Relaxed structures: amorphous SiO2/HfO2 with an oxide layer of 50% C and 50% Ga

Each slab has the added oxide between SiO2 below and HfO2 above. Learned potentials melted, quenched and relaxed it. DFT then relaxed only its middle, for up to 12 steps.

A slab (C4Ga4Hf24O110Si24), relaxed in r2SCAN:
166
Lattice="10.5 0 0 0 10.5 0 0 0 29" pbc="T T F"
O 7.79 6.24 5.075
O 4.939 6.402 5.127
O 10.41 6.859 5.065
O 6.233 4.165 5.3
O 9.533 4.225 5.405
O 2.525 7.428 5.45
O 0.733 9.463 5.436
O 2.498 0.951 5.615
Si 6.339 5.727 5.63
O 10.414 1.648 5.722
O 7.831 2.153 5.697
Si 9.263 5.832 5.658
Si 0.988 7.881 5.786
O 5.089 1.95 5.859
Si 1.001 0.464 6.063
Si 9.294 2.764 6.131
Si 6.422 2.822 6.168
Si 3.802 6.824 6.242
Si 3.625 1.691 6.527
O 2.949 3.075 7.013
O 6.349 5.993 7.237
O 4.55 7.909 7.207
O 3.467 5.588 7.275
O 9.305 6.053 7.282
O 0.857 7.606 7.388
O 1.061 4.887 7.625
O 0.977 0.293 7.669
O 7.126 8.416 7.712
O 3.947 0.714 7.76
O 9.174 3.035 7.755
O 6.599 3.22 7.755
Si 2.572 4.368 7.888
Si 5.906 7.375 7.942
Si 0.24 6.236 8.018
O 9.079 9.995 8.4
O 6.504 0.295 8.505
Si 7.905 3.385 8.732
Si 7.565 9.588 8.731
Si 0.081 10.45 8.94
Si 5 0.721 8.988
O 4.768 2.262 9.502
O 2.575 4.149 9.478
O 5.62 7.152 9.498
O 8.117 4.792 9.552
O 0.16 6.494 9.589
O 0.223 1.308 9.839
O 0.868 9.324 9.803
O 7.705 2.33 10.018
O 7.442 8.929 10.232
O 4.729 10.216 10.231
Si 6.446 7.741 10.759
O 2.858 1.455 10.993
Si 4.188 2.441 11.011
Si 2.145 4.186 11.045
Si 1.21 1.511 11.129
Si 8.13 5.201 11.145
Si 0.333 6.467 11.182
O 7.24 6.514 11.413
Si 1.317 9.257 11.375
O 0.998 3.098 11.459
Si 7.204 2.434 11.591
O 1.677 5.634 11.553
O 2.892 9.05 11.637
O 3.576 3.799 11.704
O 9.579 5.637 11.74
Si 4.433 9.586 11.723
O 5.575 2.309 11.796
O 5.378 8.252 11.836
O 0.517 7.92 11.868
O 0.845 0.185 12.018
O 7.602 3.962 12.019
O 7.622 1.343 12.69
O 4.83 10.476 12.986
O 3.541 6.362 13.378
C 4.663 6.262 13.713
Ga 6.154 1.015 13.804
O 2.368 1.233 14.014
O 5.751 6.168 14.049
O 7.978 8.453 14.111
O 1.369 3.877 14.338
C 9.05 8.065 14.253
O 10.118 7.606 14.381
O 2.202 9.504 14.435
O 5.077 2.412 14.459
C 2.53 0.181 14.709
Ga 2.055 5.549 14.785
C 0.28 3.888 15.176
Hf 3.458 2.612 15.279
O 6.767 0.562 15.508
O 10.182 2.898 15.494
O 3.51 4.687 15.586
O 0.072 5.138 15.607
O 10.497 9.982 15.685
O 2.186 6.978 15.837
Ga 1.13 8.512 15.822
O 3.167 0.471 15.855
O 3.908 2.344 17.287
O 10.432 7.599 17.293
Hf 7.027 0.364 17.351
Hf 10.284 0.051 17.463
O 1.617 4.198 17.465
Hf 3.426 5.492 17.488
O 1.781 9.359 17.51
O 8.453 9.461 17.46
O 5.301 4.578 17.611
O 8.536 4.739 17.744
O 8.944 1.536 17.826
Hf 0.055 5.585 17.793
O 5.134 10.052 17.764
O 4.377 7.155 17.889
Hf 3.208 0.345 17.953
O 1.296 1.334 18.068
Ga 6.822 5.418 18.108
O 6.657 1.945 18.628
O 1.898 6.329 18.602
O 6.939 7.12 18.657
Hf 1.787 2.984 19.044
Hf 4.986 2.979 18.991
Hf 8.474 3.087 18.982
Hf 8.645 8.194 19.041
Hf 5.211 8.472 19.033
Hf 1.352 8.114 19.071
O 10.381 3.894 19.419
O 3.394 4.325 19.445
O 10.296 9.536 19.444
O 3.438 1.649 19.541
O 10.049 6.772 19.496
O 3.291 9.298 19.52
O 6.807 4.247 19.611
O 6.957 9.496 19.577
O 1.585 3.06 21.175
O 5.083 3.059 21.175
O 8.583 3.06 21.176
O 1.581 8.31 21.176
O 5.084 8.31 21.178
O 8.583 8.31 21.178
O 1.585 0.335 21.371
O 5.086 0.334 21.37
O 8.583 0.334 21.375
O 1.587 5.585 21.368
O 5.083 5.585 21.371
O 8.584 5.583 21.374
Hf 3.334 4.471 21.66
Hf 6.833 4.471 21.66
Hf 10.335 4.471 21.659
Hf 3.334 9.722 21.66
Hf 6.834 9.721 21.664
Hf 10.334 9.72 21.662
Hf 1.585 1.807 22.758
Hf 5.085 1.806 22.758
Hf 8.584 1.806 22.76
Hf 1.586 7.055 22.758
Hf 5.084 7.056 22.76
Hf 8.585 7.056 22.761
O 3.334 3.099 23.131
O 6.83 3.098 23.13
O 10.335 3.097 23.129
O 3.33 8.349 23.13
O 6.834 8.348 23.136
O 10.334 8.345 23.133
O 3.335 0.659 23.184
O 6.833 0.658 23.189
O 10.335 0.658 23.185
O 3.335 5.908 23.187
O 6.833 5.909 23.184
O 10.337 5.906 23.184

A slab (C4Ga4Hf24O110Si24), relaxed in r2SCAN:
166
Lattice="10.5 0 0 0 10.5 0 0 0 29" pbc="T T F"
O 7.074 5.351 5.046
O 8.519 3.264 5.117
O 4.987 6.878 5.206
O 9.658 9.838 5.237
O 0.181 1.954 5.385
O 0.359 4.674 5.398
O 10.15 7.222 5.409
O 5.812 2.971 5.484
O 3.707 4.437 5.521
O 2.232 6.563 5.476
O 7.643 7.976 5.486
Si 7.146 3.866 5.714
Si 6.57 6.749 5.696
Si 9.993 3.36 5.808
Si 3.713 6.039 5.869
Si 9.18 8.419 5.913
Si 0.029 0.477 6.037
Si 0.732 6.16 5.977
O 3.584 1.677 6.129
Si 4.358 3.107 6.218
O 1.559 10.446 6.245
Si 2.772 0.63 7.088
O 7.267 3.893 7.339
O 6.54 6.491 7.285
O 9.819 3.483 7.42
O 9.779 0.637 7.481
O 3.912 6.239 7.473
O 9.44 8.628 7.532
O 0.684 6.24 7.607
O 3.672 9.899 7.689
O 4.418 3.445 7.788
O 2.139 1.494 8.316
Si 8.556 4.02 8.294
Si 5.299 6.483 8.296
Si 9.965 6.675 8.534
O 8.817 5.601 8.617
Si 9.726 9.904 8.558
O 5.057 7.972 8.965
Si 4.395 9.454 9.068
O 0.7 9.961 9.198
Si 4.579 3.871 9.34
O 5.433 5.278 9.357
O 5.508 0.052 9.468
Si 1.958 0.376 9.649
O 8.586 3.316 9.715
O 8.648 9.998 9.736
O 10.213 7.593 9.754
O 5.386 2.685 10.042
O 3.137 4.145 10.001
O 3.082 9.694 9.981
Si 5.638 1.2 10.642
O 0.622 3.617 10.557
Si 9.655 3.029 10.95
O 1.467 6.043 10.888
O 2.01 1.169 11.04
Si 1.928 4.475 11.019
O 7.082 7.346 10.992
O 9.706 1.432 11.105
Si 8.532 0.298 11.232
O 7.133 1.111 11.169
Si 0.238 7.056 11.235
O 4.552 0.901 11.775
O 9.467 6.252 11.78
C 6.36 7.791 11.792
O 0.713 8.379 11.936
Si 3.019 0.728 12.294
O 9.151 3.737 12.291
O 2.425 4.308 12.554
O 5.614 8.25 12.555
O 8.61 9.957 12.569
O 2.798 9.71 12.745
Si 9.111 5.215 12.992
O 5.426 3.578 13.284
Si 1.556 8.827 13.287
O 2.792 1.721 13.51
Ga 3.787 3.185 13.734
O 7.738 5.339 13.768
O 2.165 7.415 13.839
O 10.396 5.345 13.99
Hf 1.87 5.54 14.224
O 0.6 9.636 14.241
Ga 6.747 3.974 14.426
O 9.039 7.662 14.37
Hf 9.041 9.639 14.588
O 7.787 2.49 14.791
O 3.114 4.195 15.145
O 9.536 1.252 15.305
C 8.949 2.366 15.389
O 4.613 1.702 15.608
C 4.331 0.573 15.651
O 4.01 9.962 15.665
Hf 9.937 6.78 15.845
O 7.512 9.672 15.794
O 9.451 3.386 16.009
O 5.838 4.467 16.014
O 1.272 5.791 16.064
O 10.093 8.592 16.526
C 5.655 5.355 16.888
Hf 2.75 4.125 17.187
O 6.38 6.323 17.201
O 1.297 2.81 17.385
O 9.221 5.938 17.522
Ga 7.124 9.759 17.564
O 4.549 5.244 17.651
O 1.882 0.232 17.849
O 5.6 0.346 17.828
Hf 10.086 4.033 17.976
O 8.829 0.1 18.061
Hf 0.144 9.557 18.186
O 1.931 8.264 18.294
O 8.334 3.173 18.439
O 1.568 5.095 18.372
Ga 3.269 9.534 18.37
O 3.601 2.769 18.649
O 4.625 8.436 18.595
O 7.376 8.291 18.699
Hf 1.728 1.785 19.188
Hf 5.231 6.738 19.223
Hf 5.12 1.465 19.31
Hf 8.584 6.87 19.333
Hf 8.812 1.58 19.435
Hf 1.486 6.728 19.471
O 10.245 8.095 19.45
O 0.062 2.855 19.557
O 0.147 0.409 19.841
O 3.501 0.364 19.832
O 6.962 0.89 19.948
O 10.252 5.606 19.907
O 6.939 5.788 19.895
O 3.446 6.079 19.903
O 1.699 1.706 21.524
O 5.204 1.703 21.523
O 8.701 1.706 21.527
O 1.698 6.957 21.526
O 5.203 6.953 21.521
O 8.704 6.954 21.521
O 1.702 4.427 21.72
O 5.202 4.426 21.714
O 8.703 4.426 21.722
O 1.701 9.679 21.723
O 5.203 9.675 21.717
O 8.701 9.677 21.718
Hf 3.453 0.291 22.006
Hf 6.952 0.292 22.008
Hf 10.45 0.293 22.009
Hf 3.452 5.541 22.005
Hf 6.953 5.54 22.003
Hf 10.452 5.542 22.009
Hf 1.702 2.954 23.109
Hf 5.202 2.955 23.107
Hf 8.701 2.955 23.113
Hf 1.701 8.205 23.111
Hf 5.202 8.203 23.107
Hf 8.701 8.204 23.107
O 3.451 1.658 23.478
O 6.952 1.66 23.483
O 10.451 1.66 23.484
O 3.453 4.1 23.532
O 6.948 4.103 23.534
O 10.452 4.103 23.537
O 3.454 6.907 23.479
O 6.953 6.909 23.477
O 10.45 6.91 23.484
O 3.453 9.35 23.533
O 6.95 9.351 23.534
O 10.449 9.352 23.535

A slab (C4Ga4Hf24O110Si24), relaxed in r2SCAN:
166
Lattice="10.5 0 0 0 10.5 0 0 0 29" pbc="T T F"
O 1.726 0.815 5.083
O 8.563 4.352 5.137
O 8.873 7.211 5.216
O 9.904 9.843 5.204
O 4.494 1.259 5.282
O 7.326 1.817 5.407
O 9.898 2.016 5.441
O 2.766 3.223 5.464
Si 0.227 0.651 5.745
O 5.592 3.574 5.688
O 6.58 5.995 5.745
Si 2.967 1.622 5.775
Si 8.563 2.838 5.822
Si 8.208 5.837 5.793
Si 5.797 2.002 5.95
O 1.761 5.754 5.969
Si 9.53 8.482 6.032
Si 2.728 4.519 6.418
Si 5.654 4.928 6.553
O 0.451 7.987 6.586
O 4.114 5.325 6.679
Si 1.43 6.865 7.12
O 8.553 8.902 7.245
O 0.432 0.506 7.361
O 2.876 1.287 7.369
O 8.455 3.114 7.436
O 8.64 5.703 7.363
O 5.712 1.647 7.521
O 2.188 3.916 7.833
O 2.737 7.598 7.75
O 6.353 4.644 8
Si 7.969 4.474 8.21
Si 1.719 0.686 8.344
O 0.811 6.047 8.372
Si 8.082 9.222 8.742
O 6.681 10.021 8.663
Si 6.088 1.011 8.955
O 2.271 9.779 9.001
Si 1.523 4.776 9.085
Si 2.941 8.309 9.199
O 8.136 7.759 9.438
O 1.424 1.612 9.632
O 4.548 8.245 9.584
O 9.086 10.171 9.633
O 7.111 1.987 9.761
O 8.04 4.428 9.775
O 4.807 0.831 9.943
O 2.863 5.116 9.941
O 0.326 4.357 10.124
O 2.241 7.528 10.488
Si 7.511 3.2 10.747
Si 8.293 7.447 11.028
Si 5.191 7.957 11.087
Si 1.488 1.32 11.239
Si 2.932 6.176 11.171
Si 9.289 10.193 11.261
Si 9.762 4.588 11.366
O 8.993 6.042 11.382
O 6.721 7.575 11.444
Si 4.429 0.379 11.453
O 0.209 0.399 11.634
O 2.842 0.502 11.642
O 8.91 3.181 11.567
O 6.329 3.684 11.722
O 4.388 6.677 11.655
O 9.199 8.619 11.71
O 4.928 9.382 11.835
O 8.075 0.47 11.977
O 1.631 2.741 11.969
O 2.391 5.346 12.439
O 5.275 1.232 12.58
O 0.013 4.616 12.802
Si 1.515 4.052 12.939
Ga 6.897 0.459 13.302
Ga 5.84 2.976 13.272
O 6.937 9.449 14.329
O 1.901 3.596 14.403
O 3.007 8.657 14.37
O 6.924 1.943 14.47
C 2.702 9.753 14.593
O 4.985 3.557 14.718
O 9.611 6.928 14.682
O 2.396 0.357 14.807
C 8.907 6.254 15.3
Ga 3.309 3.899 15.435
C 6.425 9.707 15.499
O 10.135 9.802 15.53
O 5.433 0.032 15.564
C 10.014 0.46 15.591
O 9.85 1.613 15.614
O 8.173 5.555 15.912
Hf 5.654 2.037 16.226
O 3.287 5.384 16.367
O 6.942 9.155 16.497
O 3.748 2.439 16.619
O 6.485 3.513 17.727
O 6.326 0.953 17.83
O 1.075 0.608 17.905
O 9.265 7.221 17.908
O 9.162 3.767 18.027
O 1.506 7.441 18.046
O 8.879 0.269 18.097
O 1.704 3.799 18.11
Hf 2.72 5.807 18.136
O 3.978 7.503 18.115
O 3.641 0.047 18.223
Hf 2.557 1.85 18.25
O 6.792 7.144 18.159
Hf 8.142 5.551 18.344
Hf 8.06 8.861 18.259
Hf 8.07 2.072 18.47
Ga 2.889 8.906 18.724
O 4.322 5.361 19.378
Hf 0.037 0.278 19.541
Hf 5.248 0.278 19.534
O 4.245 2.173 19.508
Hf 0.232 3.806 19.531
Hf 0.178 7.306 19.527
Hf 5.362 7.28 19.528
Hf 5.482 3.749 19.578
O 9.497 8.973 19.743
O 9.544 5.552 19.77
O 6.783 9.192 19.801
O 9.533 2.067 19.86
O 1.541 2.025 20.038
O 6.866 5.363 19.968
O 1.546 5.592 19.983
O 1.521 9.137 19.992
O 6.826 2.098 20.057
O 4.33 9.014 20.061
O 0.412 0.305 21.658
O 5.661 0.306 21.664
O 0.414 3.805 21.657
O 5.664 3.805 21.663
O 0.412 7.307 21.658
O 5.662 7.308 21.663
O 2.94 0.306 21.857
O 8.189 0.307 21.86
O 2.943 3.806 21.856
O 8.191 3.807 21.86
O 2.941 7.306 21.857
O 8.189 7.309 21.861
Hf 1.829 2.057 22.141
Hf 7.078 2.057 22.148
Hf 1.83 5.554 22.141
Hf 7.08 5.557 22.147
Hf 1.828 9.056 22.141
Hf 7.076 9.057 22.15
Hf 4.412 0.306 23.248
Hf 9.665 0.306 23.244
Hf 4.415 3.805 23.247
Hf 9.667 3.806 23.245
Hf 4.413 7.305 23.247
Hf 9.665 7.307 23.244
O 0.46 2.057 23.612
O 5.709 2.056 23.62
O 0.461 5.554 23.612
O 5.71 5.555 23.617
O 0.46 9.057 23.615
O 5.708 9.056 23.622
O 3.268 2.057 23.67
O 8.52 2.057 23.673
O 3.269 5.556 23.671
O 8.521 5.559 23.672
O 3.267 9.056 23.669
O 8.52 9.058 23.673

A slab (C4Ga4Hf24O110Si24), relaxed in r2SCAN:
166
Lattice="10.5 0 0 0 10.5 0 0 0 29" pbc="T T F"
O 9.453 1.031 5.098
O 2.692 1.472 5.111
O 0.976 9.902 5.09
O 3.265 4.152 5.333
O 9.105 8.671 5.297
O 3.424 9.337 5.284
O 4.354 6.725 5.357
O 8.498 3.562 5.48
Si 9.963 10.041 5.61
O 0.69 3.065 5.729
Si 2.359 10.477 5.706
O 5.934 4.643 5.768
O 8.193 6.123 5.824
Si 9.647 2.476 5.893
Si 2.338 2.895 5.861
Si 4.397 5.188 5.971
Si 4.208 8.184 6.104
Si 7.524 4.675 6.208
Si 8.807 7.499 6.43
O 5.645 8.907 6.382
O 9.979 10.101 7.232
O 2.252 0.192 7.338
O 10.143 7.243 7.293
O 2.799 2.696 7.418
O 9.347 2.107 7.457
O 3.961 5.355 7.54
O 3.351 7.867 7.457
O 7.769 8.031 7.537
O 7.481 0.161 7.584
Si 6.704 9.219 7.567
O 7.533 4.379 7.795
Si 9.003 0.622 8.014
Si 2.952 1.328 8.282
Si 3.072 6.487 8.292
O 1.5 6.109 8.425
O 4.458 0.77 8.546
Si 0.536 7.466 8.584
O 1.532 8.735 8.818
O 5.872 9.066 8.945
Si 7.324 4.492 9.451
O 9.277 0.523 9.618
O 2.066 0.85 9.618
Si 4.984 10.196 9.655
O 5.981 5.325 9.801
O 3.661 6.612 9.759
O 9.95 7.791 9.75
O 7.094 2.932 9.919
Si 2.109 9.715 9.985
O 3.687 9.516 10.344
O 8.541 5.15 10.372
O 5.972 0.515 10.604
Si 4.667 5.754 10.677
Si 6.655 1.887 11.081
O 3.873 4.361 11.077
Si 9.325 0.595 11.242
Si 10.31 8.327 11.24
O 1.212 9.172 11.249
O 0.205 1.204 11.825
O 8.043 1.402 11.803
Si 8.797 5.98 11.812
O 9.261 9.51 11.828
O 2.755 2.18 12.026
O 5.52 2.562 12.015
O 4.86 6.629 11.962
O 10.176 6.933 12.034
Si 4.039 3.187 12.142
O 7.642 7.026 12.06
Si 1.253 2.136 12.658
O 0.606 3.611 12.705
Ga 6.08 7.489 12.923
O 8.951 4.936 13.036
O 6.53 9.255 13.207
O 3.491 9.155 13.312
C 4.006 10.159 13.59
O 3.921 3.715 13.718
Si 9.945 3.957 13.826
Ga 8.189 9.113 13.787
O 4.487 0.677 13.886
O 1.299 1.645 14.239
O 9.046 2.665 14.26
O 5.941 3.458 14.603
O 5.805 6.774 14.567
C 4.697 3.328 14.726
O 9.367 10.127 14.889
Ga 9.988 1.317 15.002
O 8.442 7.797 15.056
O 0.342 4.334 15.175
O 4.099 2.858 15.734
O 8.293 5.07 15.76
Hf 2.006 2.797 16.147
Ga 7.15 3.618 16.051
Hf 6.878 6.634 16.08
O 3.979 10.064 16.432
C 5.134 10.102 16.429
O 6.297 10.132 16.39
O 0.165 1.931 16.602
Hf 9.43 8.797 16.646
Hf 10.056 5.209 16.9
O 0.075 7.053 16.918
O 7.446 2.182 17.017
O 6.029 4.856 16.999
O 2.115 4.436 17.148
O 5.186 7.417 17.297
O 0.755 9.586 17.259
O 7.741 7.929 17.434
O 2.393 1.595 17.726
C 4.152 7.106 17.94
O 3.102 7.814 17.908
O 8.934 10.454 17.865
Hf 0.322 0.81 18.325
O 8.325 4.933 18.318
Hf 7.392 1.23 18.722
O 0.242 4.636 18.727
O 4.163 6.017 18.686
O 5.315 1.125 18.767
Hf 1.255 8.27 18.823
Hf 5.996 4.775 18.952
O 9.791 8.175 19.108
O 9.422 2.077 19.185
O 4.247 3.601 19.228
Hf 2.366 4.738 19.163
Hf 3.593 1.715 19.378
Hf 7.866 8.187 19.402
Hf 9.184 3.957 19.733
O 1.461 10.106 19.706
O 7.043 3.141 19.781
O 1.633 6.508 19.834
O 6.766 6.48 19.835
O 7.056 9.922 19.806
O 1.792 2.924 19.897
O 2.967 1.241 21.481
O 8.218 1.24 21.482
O 2.967 4.734 21.479
O 8.216 4.737 21.483
O 2.966 8.24 21.476
O 8.215 8.238 21.481
O 0.439 1.243 21.677
O 5.689 1.236 21.67
O 0.437 4.739 21.675
O 5.689 4.732 21.675
O 0.438 8.24 21.677
O 5.688 8.234 21.673
Hf 1.557 2.991 21.965
Hf 6.807 2.985 21.963
Hf 1.552 6.488 21.96
Hf 6.803 6.484 21.964
Hf 1.553 9.991 21.963
Hf 6.804 9.986 21.963
Hf 4.221 1.234 23.064
Hf 9.47 1.24 23.068
Hf 4.218 4.732 23.064
Hf 9.469 4.737 23.067
Hf 4.216 8.234 23.061
Hf 9.466 8.238 23.067
O 2.926 2.989 23.44
O 8.175 2.988 23.44
O 2.922 6.489 23.432
O 8.171 6.491 23.439
O 2.923 9.986 23.436
O 8.173 9.988 23.439
O 0.118 2.991 23.493
O 5.368 2.981 23.489
O 0.114 6.487 23.489
O 5.363 6.483 23.488
O 0.115 9.99 23.488
O 5.365 9.985 23.486

A slab (C4Ga4Hf24O110Si24), relaxed in r2SCAN:
166
Lattice="10.5 0 0 0 10.5 0 0 0 30" pbc="T T F"
O 9.097 1.572 5.454
O 8.231 4.339 5.543
O 7.171 6.848 5.544
O 8.261 9.441 5.6
O 0.413 10.182 5.844
Si 9.341 0.075 6.105
Si 8.939 3.014 6.246
O 5.529 4.785 6.215
Si 7.1 5.345 6.225
Si 7.196 8.347 6.232
O 5.653 8.899 6.25
O 3.192 10.084 6.195
O 5.599 0.946 6.429
O 2.897 3.779 6.668
O 10.487 3.394 6.757
Si 4.717 10.113 6.815
Si 1.708 10.411 6.827
O 1.726 1.472 7.266
O 7.702 2.66 7.27
Si 1.526 3.075 7.331
Si 4.393 4.19 7.273
Si 6.295 1.896 7.567
O 9.164 0.213 7.723
O 7.541 5.536 7.784
O 7.702 8.119 7.762
O 5.116 2.912 7.969
O 1.435 9.415 8.084
O 4.487 10.1 8.424
O 4.138 5.215 8.506
Si 7.386 6.855 8.728
O 6.744 0.899 8.758
O 1.603 3.578 8.864
Si 8.28 0.438 9.044
O 5.848 6.997 9.227
Si 1.561 9.183 9.678
O 9.007 1.616 9.834
Si 5.004 5.715 9.803
O 8.127 9.608 9.932
O 8.359 6.805 9.993
O 0.957 7.704 9.981
Si 4.363 10.148 10.029
O 3.063 9.201 10.29
Si 1.196 3.684 10.433
O 3.963 1.161 10.505
O 6.036 4.606 10.475
O 0.689 10.254 10.523
O 1.254 5.299 10.923
O 5.624 9.665 10.901
O 4.019 6.212 10.957
O 10.442 3.045 11.09
O 2.651 3.357 11.21
Si 0.733 6.812 11.275
Si 7.212 9.841 11.272
Si 8.926 1.945 11.429
Si 8.272 7.081 11.596
Si 3.255 1.908 11.738
O 7.574 0.807 11.798
O 8.037 3.288 11.798
Si 6.894 4.407 11.875
O 9.838 6.986 12.002
Si 0.717 0.201 12.095
Ga 2.944 5.424 12.104
O 7.615 8.473 12.101
O 7.516 5.851 12.275
O 2.049 1.069 12.35
O 9.912 1.052 12.451
O 1.834 7.036 12.51
O 4.231 2.225 12.968
O 0.904 9.392 13.027
O 5.927 4.127 13.136
O 3.374 4.684 13.664
Si 4.585 3.573 13.792
Si 1.484 8.104 13.805
O 6.112 10.007 14.219
C 5.86 8.911 14.479
O 2.846 8.236 14.636
O 0.297 7.461 14.671
O 5.604 7.804 14.748
O 10.465 4.035 15.069
C 9.308 4.159 15.19
O 2.295 0.555 15.266
O 8.161 4.279 15.303
O 4.595 3.324 15.384
C 2.222 1.521 15.873
O 2.255 5.955 16.345
Ga 0.687 7.03 16.355
O 2.122 2.513 16.507
Hf 3.515 7.784 16.503
Hf 3.577 4.515 16.6
O 4.883 5.969 16.793
O 4.687 9.209 17.072
O 1.604 8.528 17.168
O 9.777 1.788 17.383
O 10.052 6.135 17.409
O 9.753 10.082 17.351
C 9.166 0.681 17.613
O 8.006 0.691 18.216
O 4.128 4.055 18.487
O 3.649 7.139 18.563
O 1.955 0.604 18.723
O 1.617 4.048 18.688
Ga 5.306 9.304 18.746
O 6.582 4.024 18.915
Hf 5.301 5.876 18.878
O 6.392 7.687 18.884
Hf 0.6 9.394 18.86
Hf 0.612 2.254 18.976
O 5.156 0.68 19.112
Hf 0.234 5.567 19.122
Ga 5.655 2.443 19.384
O 0.992 7.468 19.356
O 9.707 3.653 19.529
O 9.215 8.975 19.767
O 10.089 0.808 19.94
O 9.102 6.008 20.183
O 4.093 9.169 20.183
Hf 8.22 0.365 20.288
Hf 3.241 0.543 20.313
Hf 2.978 4.071 20.307
Hf 7.996 4.219 20.339
Hf 2.785 7.496 20.318
Hf 7.85 7.624 20.308
O 4.129 5.76 20.535
O 4.221 2.44 20.584
O 7.161 2.213 20.684
O 1.685 9.421 20.744
O 1.682 2.347 20.758
O 1.596 5.636 20.828
O 6.731 5.838 20.777
O 6.902 9.397 20.838
O 2.817 0.555 22.439
O 8.069 0.562 22.445
O 2.819 4.058 22.44
O 8.069 4.052 22.445
O 2.818 7.556 22.444
O 8.068 7.557 22.444
O 0.29 0.556 22.634
O 5.541 0.558 22.634
O 0.291 4.058 22.636
O 5.541 4.056 22.638
O 0.29 7.557 22.638
O 5.542 7.556 22.639
Hf 1.405 2.307 22.92
Hf 6.659 2.307 22.931
Hf 1.407 5.808 22.926
Hf 6.655 5.806 22.928
Hf 1.406 9.307 22.924
Hf 6.656 9.308 22.926
Hf 4.069 0.555 24.024
Hf 9.322 0.556 24.029
Hf 4.069 4.054 24.026
Hf 9.322 4.056 24.029
Hf 4.07 7.555 24.028
Hf 9.32 7.556 24.028
O 2.775 2.307 24.394
O 8.026 2.31 24.408
O 10.47 2.305 24.449
O 2.775 5.807 24.401
O 8.026 5.808 24.401
O 2.775 9.311 24.399
O 5.216 9.306 24.45
O 8.026 9.31 24.399
O 5.217 2.304 24.453
O 5.217 5.805 24.452
O 10.468 5.806 24.452
O 10.468 9.307 24.452
